Relaxed surfaces of NaTh2La3O12Rb6 (Pnnm)

Miller indices refer to the conventional cell with roughly a = 6.4 Å, b = 12.8 Å, c = 11.1 Å. A slab's termination, or an adsorbate's site, needn't be the most stable one. Unless it was free, the lattice is the bulk crystal's, which may come from another functional.

A (010) slab (6 La, 2 Na, 24 O, 12 Rb and 4 Th atoms), relaxed in r2SCAN:
48
Lattice="6.4037 0 0 0 11.1222 0 0 0 28.8604" pbc="T T F"
Rb 4.338 3.49 8.175
Rb 4.338 7.632 8.175
Rb 1.463 5.561 8.323
O 5.614 5.561 9.639
O 5.184 1.911 10.044
O 2.185 3.57 9.958
O 2.185 7.553 9.958
O 5.184 9.211 10.044
O 2.195 0 10.181
La 6.362 0 10.915
Th 3.156 1.897 11.197
La 6.382 3.765 11.198
La 6.382 7.357 11.198
Th 3.156 9.226 11.197
Na 3.14 5.561 11.319
O 4.224 0 12.286
O 1.084 1.849 12.291
O 1.084 9.273 12.291
O 4.274 3.503 12.43
O 4.274 7.619 12.43
O 0.815 5.561 12.461
Rb 5.337 1.772 14.438
Rb 2.135 3.789 14.422
Rb 5.178 5.561 14.391
Rb 2.135 7.333 14.422
Rb 5.337 9.35 14.438
Rb 1.976 0 14.469
O 4.017 0 16.399
O 1.072 2.058 16.431
O 1.072 9.064 16.431
O 4.286 3.712 16.569
O 1.022 5.561 16.575
O 4.286 7.41 16.569
Na 6.342 0 17.541
La 3.18 1.796 17.662
Th 6.358 3.665 17.664
Th 6.358 7.458 17.664
La 3.18 9.326 17.662
La 3.161 5.561 17.945
O 5.397 5.561 18.68
O 1.982 3.65 18.817
O 1.982 7.472 18.817
O 5.387 1.991 18.903
O 5.387 9.131 18.903
O 2.413 0 19.221
Rb 4.665 0 20.538
Rb 1.136 2.071 20.685
Rb 1.136 9.051 20.685

A (011) slab (12 La, 4 Na, 48 O, 24 Rb and 8 Th atoms), relaxed in r2SCAN:
96
Lattice="6.4037 0 0 0 17.185 0 0 0 32.8573" pbc="T T F"
Na 2.93 1.584 8.382
Rb 2.132 14.783 8.537
Rb 1.367 6.408 8.553
O 2.131 3.706 8.809
O 1.162 12.381 8.842
O 1.027 0.556 8.959
O 2.403 8.908 9.185
La 0.132 2.55 9.421
La 2.997 10.977 9.365
Rb 4.531 7.62 10.004
O 4.268 13.41 10.044
Rb 5.403 16.097 9.991
O 5.345 4.734 10.104
O 4.337 1.834 10.193
O 5.127 10.454 10.46
Th 6.281 12.367 10.639
Th 3.294 3.844 10.733
O 0.952 14.479 11.427
Rb 2.23 0.072 11.459
O 1.195 2.916 11.508
O 2.246 5.855 11.465
Rb 0.979 8.74 11.491
O 1.959 11.476 11.514
La 3.135 13.567 12.125
La 0.052 5.038 12.217
O 5.263 7.061 12.846
O 4.333 15.666 12.781
O 4.259 4.125 12.908
O 5.327 12.737 12.901
Rb 5.345 1.25 12.981
Rb 4.196 9.903 13.006
Th 6.351 14.796 13.615
Th 3.235 6.245 13.679
O 1.046 16.765 14.015
O 2.129 8.174 14.093
O 1.208 5.267 14.35
Rb 1.106 11.046 14.337
O 1.986 13.852 14.317
Rb 2.022 2.417 14.355
La 3.16 15.997 15.05
La 0.017 7.458 15.124
O 4.059 0.959 15.551
O 5.51 9.562 15.619
O 5.262 14.856 15.62
Rb 5.366 3.591 15.71
O 4.328 6.247 15.655
Rb 4.195 12.2 15.716
Na 6.38 17.125 16.395
Na 3.178 8.653 16.462
Rb 2.164 5.002 17.148
Rb 0.994 13.578 17.141
O 1.126 2.346 17.202
O 2.06 10.921 17.237
O 2.308 16.216 17.238
O 0.857 7.633 17.306
La 3.219 1.135 17.734
La 6.361 9.781 17.808
O 4.41 3.326 18.507
Rb 5.224 6.175 18.502
O 5.188 11.925 18.54
Rb 4.308 14.731 18.521
O 5.331 0.419 18.764
O 4.248 9.012 18.843
Th 0.033 2.347 19.179
Th 3.149 10.982 19.242
O 1.057 4.468 19.949
Rb 2.144 7.343 19.876
Rb 0.995 15.874 19.851
O 2.061 1.531 20.011
O 2.125 13.041 19.956
O 1.131 10.112 20.076
La 3.254 3.554 20.64
La 6.336 12.211 20.732
O 4.397 5.677 21.349
O 5.161 14.302 21.343
O 5.448 2.738 21.392
Rb 5.432 8.52 21.399
O 4.154 11.298 21.43
Rb 4.181 17.038 21.367
Th 0.092 4.749 22.125
Th 3.079 13.411 22.218
O 1.925 15.324 22.397
O 1.135 6.758 22.664
O 2.143 3.858 22.754
O 1.066 12.367 22.813
Rb 1.329 0.973 22.854
Rb 2.201 9.68 22.866
La 3.334 6.043 23.436
La 6.199 14.8 23.492
O 5.605 16.87 23.673
O 4.229 8.037 23.898
O 5.333 4.886 24.049
O 4.364 13.396 24.015
Rb 4.569 2.185 24.304
Rb 5.333 10.994 24.321
Na 6.132 7.008 24.475

A (100) slab (12 La, 4 Na, 48 O, 24 Rb and 8 Th atoms), relaxed in r2SCAN with the first 48 atoms held:
96
Lattice="11.1222 0 0 0 13.1004 0 0 0 29.8066" pbc="T T F"
O 3.748 1.176 12.138
O 7.374 1.176 12.138
Rb 0 9.917 12.13
O 3.461 5.303 12.208
O 7.661 5.303 12.208
O 0 5.419 12.288
Rb 3.768 9.755 12.251
Rb 7.354 9.755 12.251
O 0 1.274 12.424
La 1.776 0 13.302
La 5.561 0 13.302
La 9.346 0 13.302
Th 1.907 6.55 13.302
Na 5.561 6.55 13.302
Th 9.215 6.55 13.302
O 0 11.827 14.181
O 0 7.681 14.316
Rb 3.768 3.345 14.354
Rb 7.354 3.345 14.354
O 3.461 7.798 14.397
O 7.661 7.798 14.397
Rb 0 3.183 14.475
O 3.748 11.925 14.467
O 7.374 11.925 14.467
O 1.813 5.374 15.34
O 9.309 5.374 15.34
Rb 5.561 9.733 15.332
O 2.1 1.247 15.41
O 9.022 1.247 15.41
O 5.561 1.131 15.49
Rb 1.793 9.895 15.453
Rb 9.33 9.895 15.453
O 5.561 5.276 15.625
Na 0 0 16.504
Th 3.654 0 16.504
Th 7.468 0 16.504
La 0 6.55 16.504
La 3.785 6.55 16.504
La 7.337 6.55 16.504
O 5.561 7.824 17.383
O 5.561 11.969 17.518
Rb 1.793 3.205 17.555
Rb 9.33 3.205 17.555
O 2.1 11.853 17.599
O 9.022 11.853 17.599
Rb 5.561 3.367 17.677
O 1.813 7.726 17.668
O 9.309 7.726 17.668
Rb 3.708 3.377 8.051
Rb 7.415 3.377 8.051
Rb 0 2.967 8.208
O 2.172 1.387 9.221
O 8.95 1.387 9.221
O 1.813 5.275 9.239
O 9.309 5.275 9.239
O 5.561 1.22 9.312
O 5.561 5.188 9.299
Th 3.657 0.101 10.142
Th 7.465 0.101 10.142
La 0 6.412 10.089
La 3.751 6.442 10.199
La 7.371 6.442 10.199
Na 0 0.125 10.336
O 5.561 7.664 11.042
O 5.561 12.057 11.128
O 2.11 11.973 11.204
O 9.012 11.973 11.204
Rb 1.781 3.229 11.274
Rb 9.341 3.229 11.274
Rb 5.561 3.336 11.331
O 1.863 7.655 11.292
O 9.259 7.655 11.292
O 3.698 1.104 18.515
O 7.424 1.104 18.515
Rb 3.78 9.78 18.533
Rb 7.342 9.78 18.533
Rb 0 9.886 18.476
O 3.451 5.423 18.602
O 7.671 5.423 18.602
O 0 5.507 18.679
O 0 1.114 18.765
Na 5.561 6.675 19.47
La 1.81 12.992 19.608
La 9.313 12.992 19.608
Th 1.904 6.651 19.664
Th 9.218 6.651 19.664
La 5.561 12.962 19.718
O 0 7.77 20.495
O 0 11.738 20.507
O 3.389 7.937 20.585
O 7.733 7.937 20.585
O 3.748 11.825 20.568
O 7.374 11.825 20.568
Rb 5.561 9.517 21.599
Rb 1.853 9.927 21.756
Rb 9.269 9.927 21.756

A (102) slab (18 La, 6 Na, 72 O, 36 Rb and 12 Th atoms), relaxed in r2SCAN with the first 66 atoms held:
144
Lattice="13.1004 0 0 0 16.9626 0 0 0 30.5302" pbc="T T F"
O 11.853 6.742 12.32
O 11.827 10.374 12.692
O 1.176 16.124 12.721
Th 0 4.897 12.775
O 7.681 10.476 12.781
Rb 9.755 16.222 12.78
La 6.55 4.811 12.874
Rb 3.183 10.596 12.885
O 5.303 15.988 12.984
O 11.853 14.331 13.347
Rb 9.733 2.761 13.447
La 0 8.545 13.457
O 1.131 2.881 13.55
O 5.276 2.983 13.639
Th 6.55 8.46 13.556
Rb 3.205 14.097 13.551
O 7.726 14.195 13.61
O 5.303 6.615 14.011
Rb 3.345 0.847 14.159
O 11.925 0.919 14.248
O 1.176 6.374 14.183
Na 0 12.128 14.215
La 6.55 12.128 14.215
Rb 9.755 6.446 14.272
O 7.798 0.678 14.419
O 7.824 4.31 14.792
O 5.374 10.06 14.821
O 11.969 4.412 14.88
Rb 9.895 10.158 14.88
Th 6.55 15.796 14.875
Rb 3.367 4.532 14.984
La 0 15.71 14.974
O 1.247 9.924 15.084
O 7.798 8.267 15.446
Rb 9.917 13.66 15.546
La 6.55 2.482 15.557
O 5.419 13.779 15.65
Th 0 2.396 15.656
Rb 3.345 8.033 15.651
O 11.925 8.132 15.709
O 1.274 13.882 15.739
O 1.247 0.551 16.111
O 5.374 0.31 16.282
La 0 6.064 16.315
Na 6.55 6.064 16.315
Rb 3.205 11.746 16.258
O 7.726 11.818 16.348
Rb 9.895 0.382 16.371
O 11.853 11.577 16.519
O 1.176 3.996 16.92
O 11.827 15.209 16.891
Rb 9.755 4.095 16.979
Th 0 9.732 16.974
O 7.681 15.311 16.98
La 6.55 9.646 17.073
Rb 3.183 15.43 17.084
O 5.303 3.86 17.183
O 11.853 2.203 17.546
Rb 9.733 7.596 17.645
Rb 3.205 1.969 17.75
O 1.131 7.716 17.749
La 0 13.38 17.656
O 7.726 2.068 17.809
O 5.276 7.818 17.838
Th 6.55 13.295 17.755
O 5.303 11.45 18.21
Rb 9.974 9.541 7.891
O 7.742 1.942 8.302
La 6.482 0.085 8.837
O 7.869 5.537 8.957
Rb 9.784 14.353 9.136
Th 6.8 3.606 9.429
O 7.779 9.318 9.511
O 11.973 9.293 9.503
O 5.15 15.257 9.652
Rb 9.982 1.404 9.817
Rb 3.516 13.016 9.802
O 5.411 1.733 9.956
La 6.787 7.204 10.039
O 7.837 12.725 10.315
O 11.82 13.051 10.337
O 7.918 16.255 10.345
Rb 10.2 5.129 10.429
Na 0.155 7.45 10.38
O 5.534 5.193 10.608
La 12.97 10.835 10.719
Th 6.751 10.868 10.746
O 11.958 16.51 10.849
Rb 3.485 16.837 10.947
Rb 3.295 3.561 11.113
O 1.278 5.387 11.101
O 7.865 3.34 11.314
Rb 10.007 8.686 11.364
O 5.566 8.986 11.439
La 6.577 14.553 11.354
Th 13.006 14.54 11.461
O 1.269 9.152 11.638
O 1.451 12.88 11.569
O 11.831 3.136 11.665
Rb 3.248 7.099 11.786
O 5.426 12.371 11.958
O 7.733 6.969 12.145
La 12.952 1.237 12.167
Na 6.505 1.366 12.23
Rb 9.923 12.452 12.235
Rb 3.372 5.739 18.296
Na 13.055 16.826 18.3
O 1.182 11.222 18.385
La 6.401 16.954 18.363
O 11.976 5.821 18.572
Rb 9.798 11.092 18.744
O 7.82 9.039 18.892
O 5.28 15.056 18.865
O 8.001 5.312 18.962
Th 6.456 3.651 19.07
O 12.116 9.205 19.091
La 0.027 3.638 19.177
Rb 3.457 9.505 19.166
O 1.315 14.851 19.216
O 7.828 12.805 19.429
Rb 9.846 14.631 19.417
Rb 10.035 1.354 19.583
O 5.408 1.681 19.681
Th 0.201 7.323 19.784
La 6.42 7.356 19.811
O 12.084 12.999 19.922
Na 6.705 10.741 20.15
Rb 3.65 13.062 20.101
O 1.368 1.936 20.185
O 5.269 5.14 20.193
O 1.287 5.466 20.215
La 0.237 10.987 20.491
O 11.962 16.458 20.574
Rb 10.066 5.175 20.728
Rb 3.432 16.788 20.713
O 11.7 2.934 20.878
O 1.229 8.873 21.019
O 5.422 8.899 21.027
Th 0.249 14.586 21.102
Rb 3.234 3.838 21.394
O 1.319 12.654 21.573
La 13.032 1.144 21.693
O 1.192 16.249 22.229
Rb 3.424 8.651 22.639

A (102) slab (18 La, 6 Na, 72 O, 36 Rb and 12 Th atoms), relaxed in r2SCAN with the first 66 atoms held:
144
Lattice="13.1004 0 0 0 16.9626 0 0 0 30.5302" pbc="T T F"
O 11.853 6.742 12.32
O 11.827 10.374 12.692
O 1.176 16.124 12.721
Th 0 4.897 12.775
O 7.681 10.476 12.781
Rb 9.755 16.222 12.78
La 6.55 4.811 12.874
Rb 3.183 10.596 12.885
O 5.303 15.988 12.984
O 11.853 14.331 13.347
Rb 9.733 2.761 13.447
La 0 8.545 13.457
O 1.131 2.881 13.55
O 5.276 2.983 13.639
Th 6.55 8.46 13.556
Rb 3.205 14.097 13.551
O 7.726 14.195 13.61
O 5.303 6.615 14.011
Rb 3.345 0.847 14.159
O 11.925 0.919 14.248
O 1.176 6.374 14.183
Na 0 12.128 14.215
La 6.55 12.128 14.215
Rb 9.755 6.446 14.272
O 7.798 0.678 14.419
O 7.824 4.31 14.792
O 5.374 10.06 14.821
O 11.969 4.412 14.88
Rb 9.895 10.158 14.88
Th 6.55 15.796 14.875
Rb 3.367 4.532 14.984
La 0 15.71 14.974
O 1.247 9.924 15.084
O 7.798 8.267 15.446
Rb 9.917 13.66 15.546
La 6.55 2.482 15.557
O 5.419 13.779 15.65
Th 0 2.396 15.656
Rb 3.345 8.033 15.651
O 11.925 8.132 15.709
O 1.274 13.882 15.739
O 1.247 0.551 16.111
O 5.374 0.31 16.282
La 0 6.064 16.315
Na 6.55 6.064 16.315
Rb 3.205 11.746 16.258
O 7.726 11.818 16.348
Rb 9.895 0.382 16.371
O 11.853 11.577 16.519
O 1.176 3.996 16.92
O 11.827 15.209 16.891
Rb 9.755 4.095 16.979
Th 0 9.732 16.974
O 7.681 15.311 16.98
La 6.55 9.646 17.073
Rb 3.183 15.43 17.084
O 5.303 3.86 17.183
O 11.853 2.203 17.546
Rb 9.733 7.596 17.645
Rb 3.205 1.969 17.75
O 1.131 7.716 17.749
La 0 13.38 17.656
O 7.726 2.068 17.809
O 5.276 7.818 17.838
Th 6.55 13.295 17.755
O 5.303 11.45 18.21
O 7.749 1.96 8.315
La 6.512 0.063 8.821
O 7.843 5.484 8.996
Rb 9.597 14.138 9.01
O 4.692 10.995 9.347
Th 6.762 3.59 9.438
Rb 3.333 8.911 9.378
Rb 3.457 13.2 9.543
O 5.13 15.357 9.641
O 7.694 9.235 9.679
Rb 9.954 1.366 9.792
O 5.41 1.714 9.968
La 6.787 7.218 10.052
O 7.708 12.776 10.33
O 11.855 13.055 10.319
O 7.951 16.227 10.316
Rb 10.045 5.107 10.544
Na 0.284 7.142 10.513
Th 6.448 10.893 10.611
O 5.466 5.156 10.658
La 13.005 11.089 10.924
O 11.948 16.522 10.911
Rb 3.513 16.88 10.944
Rb 3.324 3.458 11.117
O 1.335 5.323 11.107
O 7.851 3.333 11.337
Rb 9.783 8.851 11.324
O 1.09 9.109 11.299
La 6.517 14.525 11.349
O 5.388 8.799 11.532
Th 12.964 14.62 11.496
O 11.85 3.171 11.678
O 1.175 12.667 11.864
Rb 3.334 6.866 12.086
Na 6.515 1.35 12.215
La 12.958 1.279 12.186
O 7.789 6.954 12.173
O 5.344 12.479 12.178
Rb 9.723 12.483 12.179
Na 13.065 16.842 18.316
La 6.408 16.913 18.344
Rb 3.172 5.708 18.351
O 11.894 5.713 18.352
O 1.238 11.237 18.357
Rb 9.884 11.326 18.444
O 7.725 5.525 18.667
O 5.3 15.021 18.852
Th 6.413 3.572 19.034
O 11.938 9.392 18.999
La 13.068 3.666 19.181
O 7.64 9.083 19.231
Rb 3.233 9.341 19.206
O 1.301 14.859 19.193
O 7.885 12.869 19.423
Rb 9.874 14.733 19.414
Rb 10.063 1.312 19.586
O 5.398 1.669 19.619
La 6.454 7.103 19.606
Th 12.998 7.298 19.919
O 12.016 13.035 19.872
Na 6.834 11.05 20.017
Rb 3.495 13.084 19.987
O 1.401 1.964 20.214
O 5.305 5.137 20.211
O 1.157 5.416 20.201
La 0.237 10.974 20.478
O 11.96 16.478 20.562
Rb 3.404 16.825 20.738
O 11.681 2.834 20.889
O 1.144 8.957 20.851
Rb 10.007 4.992 20.987
Th 0.212 14.601 21.093
O 11.242 7.197 21.183
Rb 9.884 9.281 21.153
Rb 3.047 4.053 21.52
O 1.293 12.707 21.534
La 13.062 1.166 21.709
O 1.199 16.231 22.215

A (010) slab (12 La, 4 Na, 48 O, 24 Rb and 8 Th atoms), relaxed in r2SCAN with the first 54 atoms held:
96
Lattice="6.4037 0 0 0 11.1222 0 0 0 41.9608" pbc="T T F"
Rb 5.231 5.561 14.338
Rb 2.151 3.768 14.36
Rb 2.151 7.354 14.36
Rb 2.029 0 14.522
Rb 5.352 1.793 14.5
Rb 5.352 9.33 14.5
O 4.081 0 16.431
O 1.094 2.1 16.458
O 4.366 3.748 16.529
O 4.366 7.374 16.529
O 1.094 9.022 16.458
O 1.014 5.561 16.574
Na 0 0 17.705
La 3.202 1.776 17.705
Th 0 3.654 17.705
La 3.202 5.561 17.705
Th 0 7.468 17.705
La 3.202 9.346 17.705
O 5.39 5.561 18.836
O 2.038 3.748 18.881
O 2.038 7.374 18.881
O 2.323 0 18.979
O 5.309 2.1 18.953
O 5.309 9.022 18.953
Rb 4.374 0 20.888
Rb 1.051 1.793 20.91
Rb 1.051 9.33 20.91
Rb 4.253 3.768 21.05
Rb 1.173 5.561 21.073
Rb 4.253 7.354 21.05
O 2.108 3.461 23.008
O 5.525 5.561 22.982
O 2.108 7.661 23.008
O 2.188 0 23.124
O 5.239 1.813 23.08
O 5.239 9.309 23.08
La 0 0 24.255
Th 3.202 1.907 24.255
La 0 3.785 24.255
Na 3.202 5.561 24.255
La 0 7.337 24.255
Th 3.202 9.215 24.255
O 4.216 0 25.387
O 1.164 1.813 25.431
O 1.164 9.309 25.431
O 4.296 3.461 25.503
O 0.879 5.561 25.529
O 4.296 7.661 25.503
Rb 5.231 5.561 27.438
Rb 2.151 3.768 27.461
Rb 2.151 7.354 27.461
Rb 2.029 0 27.623
Rb 5.352 1.793 27.601
Rb 5.352 9.33 27.601
Rb 4.379 3.475 8.164
Rb 4.379 7.648 8.164
Rb 1.517 5.561 8.308
O 5.663 5.561 9.617
O 2.227 3.559 9.945
O 2.227 7.563 9.945
O 5.229 1.902 10.047
O 5.229 9.22 10.047
O 2.23 0 10.191
La 0.001 0 10.951
Th 3.201 1.894 11.196
La 0.02 3.762 11.177
La 0.02 7.36 11.177
Th 3.201 9.229 11.196
Na 3.173 5.561 11.305
O 4.258 0 12.298
O 1.131 1.859 12.301
O 1.131 9.263 12.301
O 4.317 3.51 12.415
O 0.874 5.561 12.433
O 4.317 7.612 12.415
O 4.076 0 29.528
O 1.115 2.051 29.546
O 1.115 9.071 29.546
O 4.333 3.702 29.659
O 1.056 5.561 29.663
O 4.333 7.42 29.659
Na 6.375 0 30.655
La 3.222 1.799 30.784
Th 6.403 3.668 30.764
Th 6.403 7.455 30.764
La 3.222 9.323 30.784
La 3.203 5.561 31.01
O 5.432 5.561 31.77
O 2.027 3.659 31.914
O 2.027 7.463 31.914
O 5.429 2.002 32.016
O 5.429 9.121 32.016
O 2.461 0 32.344
Rb 4.719 0 33.652
Rb 1.178 2.086 33.796
Rb 1.178 9.036 33.796
